Relaxed structures from a DFT study of an adatom of Ni on free-standing monolayer 1T-PtSe2

They can include metastable forms and reference structures, such as a clean host or a free molecule. Learned potentials proposed many of the starting structures, and made any amorphous part.

A slab (NiPt25Se50, net moment 2 μB), relaxed in HSE06:
76
Lattice="18.4601 0 0 -9.23 15.9869 0 0 0 19" pbc="T T F"
Se 1.881 1.085 7.547
Se 16.576 1.091 7.547
Se 7.393 4.268 7.528
Se 11.063 4.268 7.526
Se 9.228 7.447 7.526
Se 12.931 7.466 7.549
Se 9.233 13.811 7.547
Se 5.543 1.057 7.559
Se 9.23 1.054 7.553
Se 12.92 1.056 7.562
Se 0 4.253 7.602
Se 3.686 4.272 7.558
Se 14.766 4.277 7.552
Se -1.836 7.463 7.584
Se 1.838 7.463 7.586
Se 5.528 7.467 7.553
Se 11.087 10.649 7.552
Se -3.685 10.666 7.584
Se 0.002 10.659 7.592
Se 3.688 10.668 7.588
Se 7.375 10.661 7.562
Se -1.848 13.847 7.586
Se 1.853 13.847 7.589
Se -5.547 13.86 7.602
Se 5.55 13.863 7.607
Pt 0.002 0.001 8.762
Pt 5.541 3.199 8.847
Pt 9.229 3.198 8.838
Pt 12.917 3.201 8.844
Pt 7.383 6.394 8.838
Pt 11.075 6.394 8.835
Pt 9.231 9.586 8.845
Pt 3.707 0.024 8.888
Pt 7.384 0 8.871
Pt 11.077 0.001 8.872
Pt 14.753 0.029 8.894
Pt 1.875 3.198 8.887
Pt 16.582 3.204 8.887
Pt -3.694 6.397 8.867
Pt 0 6.392 8.895
Pt 3.692 6.395 8.871
Pt -5.537 9.59 8.867
Pt -1.845 9.593 8.89
Pt 1.847 9.593 8.892
Pt 5.539 9.592 8.872
Pt -3.694 12.791 8.895
Pt 0.002 12.79 8.892
Pt 3.698 12.793 8.9
Pt 7.402 12.762 8.894
Pt 11.066 12.758 8.886
Se 9.23 5.329 10.133
Se 12.909 5.329 10.147
Se 11.069 8.515 10.147
Se -0.009 2.092 10.185
Se 3.716 2.145 10.187
Se 7.388 2.143 10.152
Se 11.07 2.145 10.151
Se 14.741 2.153 10.186
Se -1.859 5.334 10.191
Se 1.857 5.33 10.191
Se 5.55 5.327 10.151
Se -3.699 8.522 10.178
Se 0.001 8.526 10.194
Se 3.701 8.521 10.179
Se 7.392 8.515 10.151
Se -5.54 11.71 10.191
Se -1.846 11.724 10.194
Se 1.848 11.725 10.197
Se 5.545 11.712 10.197
Se 9.235 11.69 10.185
Se -7.423 14.934 10.186
Se -3.686 14.93 10.192
Se 0 14.932 10.18
Se 3.685 14.933 10.197
Se 7.416 14.94 10.192
Ni 0.012 0.007 11.474

A slab (NiPt25Se50, charge -1, net moment 1 μB), relaxed in HSE06:
76
Lattice="18.4601 0 0 -9.23 15.9869 0 0 0 19" pbc="T T F"
Se 9.231 13.423 7.63
Se 7.361 10.584 7.914
Se 11.1 10.585 7.915
Se -5.545 13.873 7.933
Se 5.546 13.874 7.933
Se 5.529 1.086 8.007
Se 9.231 1.069 7.996
Se 12.932 1.086 8.006
Se 1.832 1.19 8.028
Se 16.629 1.19 8.028
Se 7.373 4.24 8.009
Se 11.088 4.24 8.009
Se 5.539 7.433 7.977
Se 9.231 7.399 7.959
Se 12.922 7.433 7.977
Se -1.833 7.458 8.042
Se 1.834 7.458 8.042
Se -3.691 10.648 7.967
Se 3.692 10.648 7.967
Se 0.001 10.665 7.981
Se -1.847 13.872 7.965
Se 1.848 13.872 7.965
Se 0.001 4.294 8.145
Se 3.666 4.251 8.052
Se 14.796 4.251 8.052
Pt 9.23 15.863 8.958
Pt 9.231 9.553 9.217
Pt 7.396 12.727 9.173
Pt 11.066 12.727 9.174
Pt -3.705 12.798 9.249
Pt 3.706 12.798 9.248
Pt 3.667 0.02 9.269
Pt 7.376 0.003 9.289
Pt 11.085 0.003 9.288
Pt 14.795 0.019 9.269
Pt 5.529 3.193 9.332
Pt 9.231 3.187 9.308
Pt 12.933 3.193 9.332
Pt -3.692 6.409 9.327
Pt 3.693 6.409 9.327
Pt 7.382 6.376 9.291
Pt 11.079 6.376 9.291
Pt -1.847 9.613 9.298
Pt 1.848 9.613 9.298
Pt 5.535 9.573 9.266
Pt 12.926 9.573 9.266
Pt 0.001 12.804 9.27
Pt 0.001 6.435 9.394
Pt -1.837 3.255 9.453
Pt 1.838 3.255 9.453
Se -7.472 14.894 10.422
Se 7.474 14.893 10.421
Se 9.23 11.689 10.477
Se 3.694 2.105 10.646
Se 7.386 2.12 10.614
Se 11.076 2.12 10.614
Se 14.767 2.104 10.646
Se 5.54 5.337 10.621
Se 9.231 5.322 10.604
Se 12.921 5.337 10.621
Se 7.391 8.523 10.558
Se 11.071 8.523 10.558
Se -3.686 8.551 10.613
Se 0.001 8.6 10.639
Se 3.687 8.551 10.613
Se -5.543 11.726 10.551
Se 5.544 11.726 10.551
Se -1.856 11.754 10.57
Se 1.858 11.754 10.57
Se -3.712 14.911 10.565
Se 0.001 14.922 10.582
Se 3.714 14.911 10.565
Se -1.874 5.417 10.707
Se 1.876 5.417 10.706
Se 0.001 2.719 11.086
Ni 0.008 0.46 11.37

A slab (NiPt25Se50, charge -2), relaxed in HSE06:
76
Lattice="18.4601 0 0 -9.23 15.9869 0 0 0 19" pbc="T T F"
Se 9.231 13.403 7.685
Se 1.876 1.204 7.996
Se 16.585 1.205 7.996
Se 7.366 10.571 8.003
Se 11.095 10.571 8.004
Se -5.551 13.871 7.992
Se -1.847 13.874 8.037
Se 1.848 13.874 8.037
Se 5.552 13.871 7.991
Se 5.561 1.106 8.055
Se 9.23 1.078 8.079
Se 12.899 1.106 8.055
Se 3.69 4.275 8.112
Se 7.382 4.256 8.101
Se 11.079 4.256 8.101
Se 14.771 4.275 8.112
Se 5.542 7.436 8.082
Se 9.231 7.406 8.072
Se 12.919 7.436 8.082
Se -1.84 7.455 8.127
Se 1.84 7.455 8.127
Se -3.696 10.641 8.054
Se 3.697 10.641 8.054
Se 0 10.661 8.058
Se 0 4.283 8.188
Pt 9.23 15.883 8.859
Pt 7.405 12.75 9.243
Pt 11.056 12.75 9.243
Pt 3.661 0.028 9.294
Pt 14.8 0.028 9.294
Pt 9.23 9.566 9.323
Pt -3.711 12.803 9.318
Pt 0 12.804 9.342
Pt 3.712 12.803 9.317
Pt 7.375 0.005 9.362
Pt 11.086 0.005 9.361
Pt 5.53 3.198 9.403
Pt 9.23 3.192 9.399
Pt 12.931 3.198 9.403
Pt -3.69 6.407 9.42
Pt 3.691 6.407 9.42
Pt 7.381 6.381 9.397
Pt 11.08 6.381 9.397
Pt -1.846 9.61 9.381
Pt 1.847 9.61 9.381
Pt 5.532 9.575 9.366
Pt 12.929 9.575 9.366
Pt -1.829 3.223 9.478
Pt 1.83 3.223 9.478
Pt 0 6.416 9.46
Se -7.535 14.965 10.442
Se 7.537 14.965 10.441
Se 9.23 11.718 10.559
Se -5.554 11.753 10.627
Se -1.858 11.759 10.644
Se 1.859 11.759 10.644
Se 5.555 11.753 10.627
Se -3.731 14.92 10.622
Se 3.732 14.92 10.621
Se 3.68 2.094 10.681
Se 7.38 2.116 10.694
Se 11.081 2.116 10.694
Se 14.781 2.094 10.681
Se 5.532 5.331 10.715
Se 9.23 5.321 10.707
Se 12.929 5.33 10.715
Se 7.386 8.534 10.664
Se 11.075 8.534 10.664
Se -3.671 8.553 10.716
Se 0.001 8.585 10.715
Se 3.672 8.553 10.716
Se 0 14.918 10.66
Se -1.853 5.369 10.77
Se 1.854 5.369 10.77
Se 0 2.564 11.095
Ni 0.001 0.34 11.315

A slab (NiPt25Se50, charge -2), relaxed in HSE06:
76
Lattice="18.4601 0 0 -9.23 15.9869 0 0 0 19" pbc="T T F"
Se 1.909 1.103 7.974
Se 16.467 1.408 7.997
Se 9.451 13.559 7.997
Se 5.594 13.889 8.017
Se 5.509 1.058 8.147
Se 12.841 1.157 8.087
Se 3.669 4.244 8.147
Se 7.421 10.544 8.087
Se 3.713 10.642 8.086
Se 1.841 13.883 8.086
Se 9.198 1.086 8.15
Se -0.049 4.297 8.233
Se 7.364 4.253 8.175
Se 11.039 4.293 8.198
Se 14.723 4.347 8.209
Se 5.538 7.425 8.15
Se 9.236 7.416 8.198
Se -1.857 7.473 8.248
Se 1.832 7.45 8.17
Se 12.913 7.456 8.241
Se -3.688 10.644 8.248
Se 11.125 10.579 8.209
Se -0.005 10.657 8.158
Se -5.534 13.798 8.233
Se -1.863 13.85 8.17
Pt 9.037 15.877 8.463
Pt 14.772 0.091 9.295
Pt 7.463 12.75 9.295
Pt 3.734 12.815 9.337
Pt 11.071 0.016 9.415
Pt 1.869 9.607 9.434
Pt 5.548 9.581 9.414
Pt 0.023 12.804 9.434
Pt 7.36 -0.001 9.457
Pt 1.79 3.17 9.454
Pt 5.499 3.176 9.462
Pt 9.2 3.194 9.483
Pt 12.9 3.221 9.481
Pt 0.003 6.416 9.53
Pt 3.678 6.377 9.457
Pt 7.365 6.373 9.483
Pt 11.065 6.39 9.534
Pt -1.821 9.608 9.528
Pt 9.238 9.563 9.481
Pt -3.673 12.784 9.53
Pt -5.591 15.954 9.454
Pt -1.876 3.282 9.562
Pt -3.696 6.427 9.564
Pt -5.513 9.575 9.564
Pt -7.327 12.723 9.562
Se 7.625 15.061 10.256
Se 5.575 11.769 10.635
Se 3.748 14.932 10.635
Se 3.617 2.089 10.734
Se 14.74 2.119 10.742
Se 3.7 8.539 10.74
Se 9.204 11.708 10.742
Se 1.911 11.762 10.692
Se 0.014 14.924 10.74
Se 7.346 2.115 10.77
Se 11.06 2.115 10.762
Se 1.856 5.311 10.779
Se 5.504 5.307 10.77
Se 9.199 5.312 10.809
Se 12.915 5.328 10.84
Se 7.36 8.523 10.762
Se 11.07 8.523 10.84
Se 0.055 8.571 10.805
Se -1.781 11.751 10.805
Se -3.704 14.941 10.779
Se -1.839 5.42 10.899
Se -3.647 8.554 10.88
Se -5.457 11.686 10.899
Ni 0.302 0.176 11.022
Se -0.013 2.391 11.026
Se -7.167 14.783 11.026

A slab (NiPt25Se50, charge -1, net moment 1 μB), relaxed in HSE06:
76
Lattice="18.4601 0 0 -9.23 15.9869 0 0 0 19" pbc="T T F"
Se 1.889 1.09 7.988
Se 16.473 1.421 8.004
Se 3.708 10.641 8.046
Se 9.468 13.555 8.004
Se 1.839 13.878 8.046
Se 5.586 13.883 7.974
Se 5.489 1.044 8.11
Se 9.202 1.08 8.092
Se 12.861 1.146 8.059
Se 3.648 4.232 8.11
Se 7.353 4.245 8.118
Se 11.048 4.286 8.139
Se 5.536 7.429 8.092
Se 9.236 7.424 8.139
Se 1.826 7.453 8.132
Se 7.423 10.565 8.058
Se -0.004 10.656 8.125
Se -1.862 13.841 8.133
Se -0.049 4.307 8.21
Se 14.743 4.335 8.181
Se -1.853 7.477 8.211
Se 12.915 7.456 8.184
Se -3.682 10.644 8.211
Se 11.126 10.6 8.181
Se -5.525 13.79 8.209
Pt 9.019 15.865 8.461
Pt 14.76 0.088 9.267
Pt 7.456 12.739 9.267
Pt 3.729 12.811 9.299
Pt 11.069 0.015 9.369
Pt 1.792 3.187 9.446
Pt 5.495 3.173 9.413
Pt 9.2 3.193 9.421
Pt 12.893 3.224 9.437
Pt 3.68 6.379 9.407
Pt 7.365 6.372 9.421
Pt 1.87 9.607 9.399
Pt 5.547 9.578 9.369
Pt 9.239 9.554 9.437
Pt 0.025 12.802 9.399
Pt -5.574 15.945 9.445
Pt -1.866 15.984 9.407
Pt -1.891 3.312 9.545
Pt -3.7 6.432 9.518
Pt 0.004 6.426 9.502
Pt 11.063 6.387 9.473
Pt -5.51 9.567 9.518
Pt -1.819 9.608 9.495
Pt -7.308 12.693 9.545
Pt -3.664 12.777 9.502
Se 7.561 15.023 10.238
Se 5.566 11.759 10.6
Se 3.737 14.928 10.6
Se 3.637 2.1 10.709
Se 7.352 2.119 10.711
Se 11.051 2.119 10.71
Se 14.722 2.123 10.72
Se 1.868 5.329 10.748
Se 5.511 5.307 10.711
Se 9.198 5.31 10.747
Se 3.707 8.533 10.693
Se 7.361 8.511 10.71
Se 9.199 11.688 10.719
Se 1.914 11.763 10.656
Se -3.681 14.94 10.748
Se 0.014 14.931 10.693
Se 12.905 5.331 10.789
Se -3.652 8.549 10.835
Se 11.07 8.511 10.789
Se 0.057 8.575 10.774
Se -1.776 11.748 10.774
Se -1.85 5.433 10.866
Se -5.45 11.668 10.866
Ni 0.374 0.216 10.971
Se -0.036 2.504 11.026
Se -7.08 14.704 11.025

A slab (NiPt25Se50, charge +2, net moment 2 μB), relaxed in rev-vdW-DF2:
76
Lattice="18.5935 0 0 -9.2967 16.1024 0 0 0 19" pbc="T T F"
Se 9.297 1.048 7.64
Se 1.906 1.1 7.581
Se 16.687 1.1 7.583
Se 7.431 4.29 7.599
Se 11.163 4.289 7.6
Se 5.556 7.526 7.638
Se 9.297 7.521 7.599
Se 13.037 7.526 7.639
Se 9.297 13.902 7.579
Se 5.562 1.051 7.658
Se 13.031 1.052 7.659
Se -0.001 4.271 7.684
Se 3.692 4.291 7.657
Se 14.901 4.291 7.659
Se -1.845 7.513 7.683
Se 1.843 7.513 7.682
Se -3.712 10.749 7.682
Se 0 10.735 7.693
Se 3.711 10.749 7.681
Se 7.427 10.759 7.656
Se 11.166 10.759 7.656
Se -1.868 13.943 7.683
Se 1.868 13.943 7.683
Se -5.597 13.967 7.682
Se 5.597 13.967 7.683
Pt 0.001 -0.001 8.778
Pt 5.587 3.225 8.947
Pt 9.297 3.219 8.931
Pt 13.006 3.225 8.95
Pt 7.436 6.441 8.93
Pt 11.157 6.441 8.931
Pt 9.297 9.651 8.946
Pt 3.713 0.032 8.997
Pt 7.432 0 8.985
Pt 11.16 0 8.986
Pt 14.88 0.032 8.999
Pt 1.885 3.2 8.998
Pt 16.709 3.199 8.999
Pt -3.717 6.437 8.986
Pt -0.001 6.426 9.016
Pt 3.717 6.437 8.984
Pt -5.581 9.665 8.983
Pt -1.86 9.661 9.012
Pt 1.859 9.661 9.011
Pt 5.581 9.665 8.983
Pt -3.732 12.89 9.015
Pt 0 12.882 9.012
Pt 3.732 12.889 9.015
Pt 7.468 12.87 8.996
Pt 11.126 12.87 8.996
Se 9.296 5.367 10.248
Se 0 2.089 10.348
Se 3.75 2.165 10.322
Se 7.444 2.169 10.279
Se 11.148 2.168 10.281
Se 14.843 2.165 10.324
Se -1.87 5.348 10.335
Se 1.87 5.348 10.334
Se 5.6 5.363 10.278
Se 12.992 5.363 10.28
Se -3.736 8.579 10.314
Se 0 8.578 10.337
Se 3.735 8.578 10.313
Se 7.452 8.571 10.277
Se 11.141 8.571 10.278
Se -5.601 11.809 10.333
Se -1.869 11.813 10.337
Se 1.868 11.813 10.337
Se 5.6 11.808 10.333
Se 9.297 11.773 10.32
Se -3.731 15.047 10.335
Se -0.001 15.048 10.315
Se 3.73 15.047 10.335
Se -7.487 15.057 10.349
Se 7.487 15.056 10.349
Ni -0.001 0 11.421

A slab (NiPt25Se50, charge +1, net moment 1 μB), relaxed in rev-vdW-DF2:
76
Lattice="18.5935 0 0 -9.2967 16.1024 0 0 0 19" pbc="T T F"
Se 1.907 1.101 7.597
Se 16.677 1.12 7.598
Se 9.309 13.882 7.598
Se 5.571 1.059 7.684
Se 9.296 1.058 7.679
Se 13.026 1.064 7.69
Se -0.004 4.287 7.694
Se 3.702 4.295 7.684
Se 7.429 4.289 7.654
Se 11.153 4.29 7.653
Se 14.878 4.305 7.679
Se -1.851 7.518 7.701
Se 1.853 7.518 7.701
Se 5.564 7.522 7.68
Se 9.291 7.514 7.653
Se 13.024 7.52 7.675
Se -3.712 10.74 7.701
Se 0.005 10.738 7.709
Se 3.721 10.749 7.706
Se 7.434 10.749 7.691
Se 11.168 10.732 7.679
Se -1.86 13.948 7.701
Se -5.586 13.955 7.693
Se 1.873 13.951 7.705
Se 5.602 13.969 7.709
Pt 9.294 16.101 8.779
Pt 3.71 0.019 9.001
Pt 7.433 -0.001 9.014
Pt 11.162 0.003 9.016
Pt 14.884 0.034 9.021
Pt 1.871 3.204 9.001
Pt 5.578 3.221 8.989
Pt 9.292 3.219 8.985
Pt 13.005 3.229 8.989
Pt 16.709 3.223 9.01
Pt -3.721 6.444 9.011
Pt 0 6.436 9.027
Pt 3.716 6.438 9.014
Pt 7.434 6.438 8.985
Pt 11.153 6.439 8.981
Pt 9.299 9.648 8.989
Pt -5.576 9.658 9.011
Pt -1.856 9.663 9.029
Pt 1.864 9.665 9.03
Pt 5.584 9.665 9.016
Pt -3.723 12.884 9.027
Pt 0.005 12.885 9.03
Pt 3.735 12.892 9.036
Pt 7.471 12.873 9.022
Pt 11.146 12.859 9.01
Se -0.028 2.071 10.32
Se 3.723 2.15 10.332
Se 7.435 2.159 10.322
Se 11.15 2.163 10.323
Se 14.856 2.17 10.339
Se 1.86 5.346 10.345
Se -1.867 5.363 10.35
Se 5.587 5.36 10.322
Se 9.294 5.366 10.304
Se 13 5.367 10.318
Se -3.724 8.585 10.344
Se 3.73 8.582 10.342
Se 7.448 8.575 10.323
Se 11.149 8.575 10.318
Se -5.585 11.804 10.35
Se 9.308 11.781 10.34
Se -7.517 15.043 10.32
Se -3.737 15.04 10.345
Se 0 15.042 10.341
Se 0.004 8.584 10.353
Se -1.861 11.814 10.353
Se 1.87 11.815 10.355
Se 5.599 11.811 10.357
Se 3.732 15.046 10.356
Se 7.474 15.05 10.359
Ni 9.272 16.089 11.403

A slab (NiPt25Se50), relaxed in r2SCAN+rVV10:
76
Lattice="18.4222 0 0 -9.2111 15.9541 0 0 0 19" pbc="T T F"
Se 9.212 13.66 7.669
Se 5.523 7.428 7.845
Se 9.212 7.406 7.825
Se 12.9 7.428 7.845
Se 7.359 10.602 7.801
Se 11.065 10.602 7.801
Se 1.841 1.13 7.905
Se 5.514 1.066 7.904
Se 9.212 1.056 7.887
Se 12.909 1.066 7.903
Se 16.583 1.13 7.905
Se 3.665 4.233 7.909
Se 7.36 4.232 7.873
Se 11.064 4.232 7.873
Se 14.759 4.233 7.909
Se -1.83 7.443 7.896
Se 1.831 7.443 7.896
Se -3.68 10.641 7.853
Se 0.001 10.643 7.874
Se 3.682 10.641 7.853
Se -1.844 13.835 7.876
Se 1.845 13.835 7.876
Se -5.531 13.854 7.856
Se 5.532 13.854 7.856
Se 0.001 4.257 7.984
Pt 9.212 15.825 8.97
Pt 9.212 9.548 9.124
Pt 7.385 12.73 9.121
Pt 11.038 12.73 9.121
Pt 3.672 0.017 9.218
Pt 7.365 0 9.211
Pt 11.059 0 9.211
Pt 14.752 0.017 9.218
Pt 5.523 3.188 9.223
Pt 9.212 3.184 9.202
Pt 12.9 3.188 9.223
Pt -3.686 6.388 9.203
Pt 3.688 6.388 9.203
Pt 7.368 6.369 9.174
Pt 11.055 6.369 9.174
Pt -1.844 9.584 9.197
Pt 1.846 9.584 9.197
Pt 5.53 9.566 9.159
Pt 12.893 9.566 9.159
Pt -3.695 12.77 9.182
Pt 0.001 12.77 9.198
Pt 3.696 12.77 9.182
Pt -1.837 3.217 9.316
Pt 1.839 3.217 9.316
Pt 0.001 6.404 9.257
Se 9.212 11.666 10.445
Se 7.373 2.128 10.538
Se 11.051 2.128 10.538
Se 5.534 5.328 10.524
Se 9.212 5.319 10.508
Se 12.89 5.328 10.524
Se -3.698 8.525 10.51
Se 3.7 8.525 10.51
Se 7.38 8.506 10.474
Se 11.044 8.506 10.474
Se 0.001 8.551 10.543
Se -5.55 11.699 10.483
Se -1.853 11.712 10.514
Se 1.855 11.712 10.514
Se 5.551 11.699 10.483
Se -7.441 14.894 10.464
Se -3.695 14.883 10.528
Se 0.001 14.891 10.53
Se 3.696 14.883 10.528
Se 7.443 14.894 10.464
Se 3.693 2.12 10.578
Se 14.731 2.12 10.578
Se -1.873 5.38 10.584
Se 1.874 5.38 10.584
Se 0.001 2.571 10.941
Ni 0.001 0.411 11.331

A slab (NiPt25Se50), relaxed in rev-vdW-DF2:
76
Lattice="18.5935 0 0 -9.2967 16.1024 0 0 0 19" pbc="T T F"
Se 1.943 1.122 7.618
Se 16.651 1.122 7.618
Se 9.297 13.859 7.618
Se 5.597 1.076 7.736
Se 9.297 1.068 7.749
Se 12.996 1.077 7.736
Se 0 4.286 7.738
Se 3.731 4.309 7.736
Se 7.442 4.296 7.733
Se 11.152 4.296 7.734
Se 14.863 4.309 7.736
Se 5.574 7.517 7.748
Se 9.297 7.509 7.733
Se 13.02 7.517 7.749
Se 7.43 10.717 7.735
Se 11.163 10.717 7.735
Se -5.585 13.959 7.737
Se 5.585 13.96 7.737
Se -1.858 7.513 7.753
Se 1.858 7.513 7.753
Se -3.719 10.737 7.753
Se 0 10.735 7.754
Se 3.719 10.737 7.753
Se -1.861 13.955 7.753
Se 1.861 13.955 7.753
Pt 0 0 8.767
Pt 3.719 0.019 9.045
Pt 14.874 0.019 9.045
Pt 1.876 3.212 9.045
Pt 16.718 3.212 9.045
Pt 7.453 12.872 9.045
Pt 11.14 12.872 9.045
Pt 7.438 0.001 9.074
Pt 11.156 0.001 9.074
Pt 5.586 3.225 9.056
Pt 9.297 3.221 9.063
Pt 13.008 3.225 9.056
Pt -3.72 6.441 9.075
Pt 0 6.432 9.074
Pt 3.72 6.441 9.074
Pt 7.438 6.441 9.063
Pt 11.156 6.441 9.064
Pt -5.579 9.66 9.074
Pt -1.86 9.661 9.078
Pt 1.859 9.661 9.078
Pt 5.579 9.66 9.073
Pt 9.297 9.652 9.055
Pt -3.726 12.886 9.073
Pt 0 12.882 9.078
Pt 3.726 12.886 9.073
Se 0 2.053 10.329
Se -7.518 15.075 10.329
Se 7.519 15.076 10.329
Se 3.722 2.149 10.374
Se 14.872 2.149 10.374
Se 7.437 2.152 10.393
Se 11.156 2.152 10.393
Se -1.857 5.35 10.396
Se 1.858 5.35 10.395
Se 5.583 5.365 10.392
Se 9.297 5.368 10.387
Se 13.011 5.365 10.393
Se -3.719 8.588 10.405
Se 0 8.583 10.401
Se 3.719 8.588 10.404
Se 7.442 8.585 10.392
Se 11.151 8.585 10.392
Se -5.592 11.819 10.395
Se -1.864 11.811 10.401
Se 1.864 11.811 10.401
Se 5.592 11.819 10.395
Se 9.297 11.805 10.374
Se -3.734 15.036 10.395
Se 0 15.029 10.405
Se 3.735 15.036 10.395
Ni 0 0 11.382

A slab (NiPt25Se50, charge -1, net moment 1 μB), relaxed in r2SCAN+rVV10:
76
Lattice="18.4222 0 0 -9.2111 15.9541 0 0 0 19" pbc="T T F"
Se 1.88 1.085 7.958
Se 16.442 1.418 7.998
Se 9.449 13.529 7.997
Se 5.588 13.862 7.989
Se 5.478 1.041 8.109
Se 9.182 1.075 8.097
Se 12.835 1.143 8.057
Se 3.64 4.223 8.11
Se 7.335 4.235 8.118
Se 11.02 4.278 8.135
Se 1.825 7.442 8.132
Se 5.522 7.414 8.097
Se 9.215 7.405 8.135
Se 7.408 10.544 8.057
Se 0.002 10.637 8.128
Se 3.705 10.625 8.053
Se -1.854 13.814 8.132
Se 1.843 13.85 8.053
Se -0.05 4.301 8.197
Se 14.708 4.332 8.173
Se 12.891 7.442 8.182
Se -1.847 7.464 8.207
Se -3.671 10.623 8.207
Se 11.105 10.572 8.173
Se -5.511 13.76 8.197
Pt 9.017 15.842 8.475
Pt 14.738 0.096 9.3
Pt 7.452 12.715 9.299
Pt 3.73 12.79 9.331
Pt 11.05 0.016 9.396
Pt 5.482 3.165 9.435
Pt 9.18 3.186 9.443
Pt 3.671 6.364 9.431
Pt 7.349 6.357 9.443
Pt 1.87 9.59 9.425
Pt 5.539 9.562 9.396
Pt 0.029 12.778 9.425
Pt -1.864 15.952 9.431
Pt 1.781 3.171 9.453
Pt 12.868 3.219 9.454
Pt -3.691 6.42 9.536
Pt 0.005 6.413 9.518
Pt 11.041 6.374 9.491
Pt -5.497 9.548 9.536
Pt 9.221 9.534 9.454
Pt -1.812 9.59 9.515
Pt -3.654 12.752 9.518
Pt -5.574 15.911 9.452
Pt -1.889 3.305 9.556
Pt -7.294 12.666 9.556
Se 7.566 15.004 10.32
Se 3.615 2.087 10.746
Se 3.702 8.516 10.741
Se 1.914 11.741 10.706
Se 5.565 11.739 10.65
Se 0.015 14.903 10.741
Se 3.738 14.904 10.651
Se 7.334 2.115 10.757
Se 11.031 2.119 10.754
Se 14.694 2.13 10.765
Se 1.86 5.312 10.787
Se 5.499 5.294 10.757
Se 9.18 5.3 10.788
Se 12.88 5.322 10.829
Se 7.351 8.494 10.754
Se 11.049 8.493 10.829
Se 0.058 8.556 10.817
Se -1.773 11.726 10.817
Se 9.192 11.66 10.765
Se -3.68 14.909 10.787
Ni 0.362 0.209 10.922
Se -1.843 5.42 10.904
Se -3.644 8.533 10.875
Se -5.439 11.649 10.904
Se -0.04 2.442 11.042
Se -7.116 14.698 11.041

A slab (NiPt25Se50, charge -1, net moment 1 μB), relaxed in rev-vdW-DF2:
76
Lattice="18.5935 0 0 -9.2967 16.1024 0 0 0 19" pbc="T T F"
Se 1.905 1.1 7.947
Se 16.598 1.43 8.004
Se 9.537 13.659 8.003
Se 5.644 13.994 8.013
Se 5.529 1.049 8.123
Se 9.266 1.081 8.118
Se 12.956 1.151 8.078
Se 3.672 4.264 8.123
Se 7.402 4.273 8.135
Se 5.569 7.484 8.118
Se 7.474 10.644 8.078
Se 0.002 10.736 8.148
Se 3.74 10.726 8.076
Se 1.862 13.978 8.076
Se -0.055 4.339 8.209
Se 11.121 4.314 8.153
Se 14.842 4.37 8.188
Se -1.866 7.532 8.225
Se 1.841 7.51 8.152
Se 9.297 7.473 8.153
Se 13.009 7.511 8.201
Se -3.707 10.721 8.225
Se 11.206 10.668 8.188
Se -5.566 13.885 8.209
Se -1.872 13.942 8.151
Pt 9.113 15.996 8.483
Pt 14.882 0.098 9.32
Pt 7.526 12.839 9.32
Pt 11.153 0.014 9.419
Pt 1.886 9.679 9.446
Pt 5.589 9.652 9.419
Pt 0.028 12.896 9.446
Pt 3.767 12.91 9.354
Pt 1.793 3.192 9.459
Pt 5.53 3.193 9.45
Pt 9.263 3.214 9.463
Pt 12.986 3.247 9.473
Pt 3.702 6.421 9.452
Pt 7.414 6.415 9.463
Pt 11.141 6.432 9.509
Pt 0.003 6.47 9.536
Pt 9.305 9.623 9.473
Pt -1.831 9.678 9.535
Pt -3.692 12.87 9.536
Pt -5.636 16.059 9.458
Pt -1.885 16.098 9.452
Pt -1.907 3.333 9.574
Pt -3.727 6.477 9.555
Pt -5.55 9.636 9.555
Pt -7.364 12.784 9.573
Se 7.659 15.157 10.332
Se 1.931 11.85 10.728
Se 5.622 11.85 10.673
Se 3.777 15.046 10.673
Se 3.643 2.103 10.756
Se 7.397 2.134 10.777
Se 11.132 2.139 10.776
Se 14.831 2.151 10.785
Se 5.547 5.339 10.777
Se 9.263 5.348 10.807
Se 1.87 5.352 10.806
Se 12.997 5.37 10.848
Se 0.056 8.632 10.837
Se 3.735 8.593 10.763
Se 7.418 8.571 10.776
Se 11.149 8.571 10.848
Se -1.793 11.835 10.837
Se 9.279 11.769 10.785
Se -3.727 15.046 10.806
Se 0.012 15.041 10.763
Ni 0.379 0.219 10.949
Se -1.859 5.467 10.926
Se -3.68 8.611 10.896
Se -5.492 11.759 10.925
Se -0.047 2.443 11.053
Se -7.205 14.84 11.052
